Relaxed structures: Fd-3m Ge(110) on Pmc21 ScAlN2(010) [wurtzite (10-10)]

3 cells of Ge(110) on 4 of ScAlN2(010), with [1-1-2] along [100]; the film is strained by +0.7% and −4.1% in the plane and +1.5% along its normal. The learned potential PET-MAD placed the film on the substrate, for up to three pairs of terminations. DFT then relaxed up to 6 Å on each side of the interface, with the rest of the substrate held and the rest of the film rigid, and the same atoms of each slab alone.

The interface (Al32Ge66H6N64Sc32), relaxed in r2SCAN+rVV10:
200
Lattice="6.6435 0 0 0 9.8678 0 0 0 60.48" pbc="T T F"
Sc 3.316 4.903 7.625
Sc 6.638 4.903 7.625
Sc 3.316 9.837 7.625
Sc 6.638 9.837 7.625
N 3.315 2.862 7.65
N 6.637 2.862 7.65
N 3.315 7.796 7.65
N 6.637 7.796 7.65
Al 1.654 2.433 8.487
Al 4.976 2.433 8.487
Al 1.654 7.367 8.487
Al 4.976 7.367 8.487
N 1.654 0.511 8.632
N 4.976 0.511 8.632
N 1.654 5.445 8.632
N 4.976 5.445 8.632
N 1.655 2.97 10.301
N 4.977 2.97 10.301
N 1.655 7.904 10.301
N 4.977 7.904 10.301
Al 1.656 4.844 10.421
Al 4.978 4.844 10.421
Al 1.656 9.778 10.421
Al 4.978 9.778 10.421
N 3.317 0.309 11.326
N 6.639 0.309 11.326
N 3.317 5.243 11.326
N 6.639 5.243 11.326
Sc 3.318 2.473 11.373
Sc 6.64 2.473 11.373
Sc 3.318 7.407 11.373
Sc 6.64 7.407 11.373
Sc 0 0.003 13.443
Sc 3.322 0.003 13.443
Sc 0 4.937 13.443
Sc 3.322 4.937 13.443
N 0 2.775 13.491
N 3.322 2.775 13.491
N 0 7.709 13.491
N 3.322 7.709 13.491
Al 1.661 2.375 14.418
Al 4.983 2.375 14.418
Al 1.661 7.309 14.418
Al 4.983 7.309 14.418
N 1.661 0.497 14.537
N 4.983 0.497 14.537
N 1.661 5.431 14.537
N 4.983 5.431 14.537
N 1.661 2.964 16.189
N 4.983 2.964 16.189
N 1.661 7.898 16.189
N 4.983 7.898 16.189
Al 1.661 4.842 16.308
Al 4.983 4.842 16.308
Al 1.661 9.776 16.308
Al 4.983 9.776 16.308
N 0 0.308 17.235
N 3.322 0.308 17.235
N 0 5.242 17.235
N 3.322 5.242 17.235
Sc 0 2.47 17.283
Sc 3.322 2.47 17.283
Sc 0 7.404 17.283
Sc 3.322 7.404 17.283
Sc 0 0.003 19.358
Sc 3.322 0.003 19.358
N 0 2.775 19.406
N 3.322 2.775 19.406
Sc 0 4.937 19.358
Sc 3.322 4.937 19.358
N 0 7.709 19.406
N 3.322 7.709 19.406
Al 1.661 2.375 20.333
Al 4.983 2.375 20.333
Al 1.661 7.309 20.333
Al 4.983 7.309 20.333
N 1.661 0.497 20.452
N 4.983 0.497 20.452
N 1.661 5.431 20.452
N 4.983 5.431 20.452
N 1.661 2.964 22.105
N 4.983 2.964 22.105
N 1.661 7.898 22.105
N 4.983 7.898 22.105
Al 1.661 4.842 22.224
Al 4.983 4.842 22.224
Al 1.661 9.776 22.224
Al 4.983 9.776 22.224
N 0 0.308 23.151
N 3.322 0.308 23.151
Sc 0 2.47 23.198
Sc 3.322 2.47 23.198
N 0 5.242 23.151
N 3.322 5.242 23.151
Sc 0 7.404 23.198
Sc 3.322 7.404 23.198
Sc 3.304 9.843 25.231
Sc 6.621 9.863 25.236
N 3.293 2.837 25.303
N 6.614 2.821 25.327
Sc 6.621 4.941 25.303
Sc 3.307 4.958 25.301
N 3.309 7.657 25.318
N 6.63 7.669 25.308
N 1.646 0.536 26.237
N 4.954 0.554 26.241
Al 1.651 2.422 26.239
Al 4.979 7.25 26.226
Al 1.638 7.265 26.244
Al 4.93 2.438 26.25
N 1.64 5.396 26.437
N 4.966 5.381 26.474
N 1.641 7.875 27.988
N 5.012 7.88 27.951
Al 1.64 9.772 27.978
Al 4.972 9.789 27.971
N 1.659 2.963 28.051
N 4.873 2.961 28.078
Al 1.647 4.846 28.232
Al 4.944 4.843 28.308
N 3.301 0.193 28.801
N 6.631 0.217 28.778
Sc 6.598 2.242 28.994
Sc 6.614 7.704 29.138
Sc 3.347 7.76 29.062
Sc 3.261 2.21 29.19
N 3.289 5.415 29.248
N 6.633 5.334 29.26
Ge 0.473 4.841 31.093
Ge 2.776 5.648 31.091
Ge 5.209 9.041 31.273
Ge 5.094 1.638 31.388
Ge 0.895 2.368 31.442
Ge 3.058 8.078 31.852
Ge 3.902 4.854 33.289
Ge 6.154 5.733 33.256
Ge 4.062 2.389 33.43
Ge 5.985 8.146 33.447
Ge 1.774 1.64 33.531
Ge 1.611 9.048 33.509
Ge 0.541 4.904 35.378
Ge 2.825 5.709 35.374
Ge 5.031 1.617 35.499
Ge 0.626 2.463 35.486
Ge 2.76 8.156 35.486
Ge 5.003 9.037 35.476
Ge 1.659 1.598 37.478
Ge 3.911 2.438 37.478
Ge 3.873 4.887 37.478
Ge 6.126 5.727 37.478
Ge 6.088 8.177 37.478
Ge 1.697 9.016 37.478
Ge 4.98 1.598 39.508
Ge 0.589 2.438 39.508
Ge 0.551 4.887 39.508
Ge 2.804 5.727 39.508
Ge 2.766 8.177 39.508
Ge 5.018 9.016 39.508
Ge 1.659 1.598 41.539
Ge 3.911 2.438 41.538
Ge 3.873 4.887 41.539
Ge 6.126 5.727 41.538
Ge 6.088 8.177 41.539
Ge 1.697 9.016 41.538
Ge 4.98 1.598 43.569
Ge 0.589 2.438 43.568
Ge 0.551 4.887 43.569
Ge 2.804 5.727 43.568
Ge 2.766 8.177 43.569
Ge 5.018 9.016 43.568
Ge 1.659 1.598 45.599
Ge 3.911 2.438 45.599
Ge 3.873 4.887 45.599
Ge 6.126 5.727 45.599
Ge 6.088 8.177 45.599
Ge 1.697 9.016 45.599
Ge 4.981 1.597 47.625
Ge 0.591 2.437 47.625
Ge 0.552 4.887 47.625
Ge 2.805 5.726 47.625
Ge 2.767 8.176 47.625
Ge 5.02 9.015 47.625
Ge 1.655 1.599 49.656
Ge 3.914 2.436 49.655
Ge 3.87 4.889 49.656
Ge 6.128 5.725 49.655
Ge 6.084 8.178 49.656
Ge 1.7 9.014 49.655
Ge 4.982 1.585 51.67
Ge 0.582 2.448 51.67
Ge 0.553 4.875 51.67
Ge 2.797 5.737 51.67
Ge 2.767 8.164 51.67
Ge 5.011 9.026 51.67
H 1.382 1.934 52.879
H 4.181 2.099 52.879
H 3.596 5.223 52.879
H 6.395 5.388 52.879
H 5.811 8.513 52.879
H 1.966 8.677 52.879

The strained slab of Fd-3m Ge(110) alone (Ge66H6), relaxed in r2SCAN+rVV10:
72
Lattice="6.6435 0 0 0 9.8678 0 0 0 35.84" pbc="T T F"
Ge 4.588 1.541 7
Ge 0.159 4.83 7
Ge 2.373 8.12 7.001
Ge 0.05 2.477 7.795
Ge 2.265 5.766 7.795
Ge 4.479 9.056 7.795
Ge 3.925 2.372 9.327
Ge 6.14 5.662 9.327
Ge 1.711 8.951 9.327
Ge 1.621 1.534 9.399
Ge 3.835 4.824 9.399
Ge 6.05 8.113 9.399
Ge 4.928 1.523 11.406
Ge 0.55 2.362 11.447
Ge 0.5 4.812 11.406
Ge 2.764 5.651 11.447
Ge 2.714 8.102 11.407
Ge 4.979 8.94 11.448
Ge 1.622 1.51 13.46
Ge 3.875 2.349 13.46
Ge 3.837 4.799 13.46
Ge 6.089 5.639 13.46
Ge 6.051 8.088 13.46
Ge 1.66 8.928 13.46
Ge 4.944 1.51 15.49
Ge 0.553 2.349 15.49
Ge 0.515 4.799 15.49
Ge 2.768 5.639 15.49
Ge 2.729 8.088 15.49
Ge 4.982 8.928 15.49
Ge 1.622 1.51 17.52
Ge 3.875 2.349 17.52
Ge 3.837 4.799 17.52
Ge 6.089 5.639 17.52
Ge 6.051 8.088 17.52
Ge 1.66 8.928 17.52
Ge 4.944 1.51 19.551
Ge 0.553 2.349 19.55
Ge 0.515 4.799 19.551
Ge 2.768 5.639 19.55
Ge 2.729 8.088 19.551
Ge 4.982 8.928 19.55
Ge 1.622 1.51 21.581
Ge 3.875 2.349 21.581
Ge 3.837 4.799 21.581
Ge 6.089 5.639 21.581
Ge 6.051 8.088 21.581
Ge 1.66 8.928 21.581
Ge 4.945 1.509 23.607
Ge 0.554 2.349 23.607
Ge 0.516 4.798 23.607
Ge 2.769 5.638 23.607
Ge 2.73 8.087 23.607
Ge 4.984 8.927 23.607
Ge 1.619 1.511 25.638
Ge 3.878 2.347 25.637
Ge 3.833 4.8 25.638
Ge 6.092 5.636 25.637
Ge 6.048 8.089 25.638
Ge 1.663 8.926 25.637
Ge 4.946 1.497 27.652
Ge 0.546 2.359 27.651
Ge 0.516 4.786 27.652
Ge 2.76 5.649 27.651
Ge 2.731 8.075 27.652
Ge 4.975 8.938 27.651
H 1.346 1.846 28.861
H 4.144 2.01 28.861
H 3.56 5.135 28.861
H 6.359 5.299 28.861
H 5.774 8.424 28.861
H 1.93 8.588 28.861
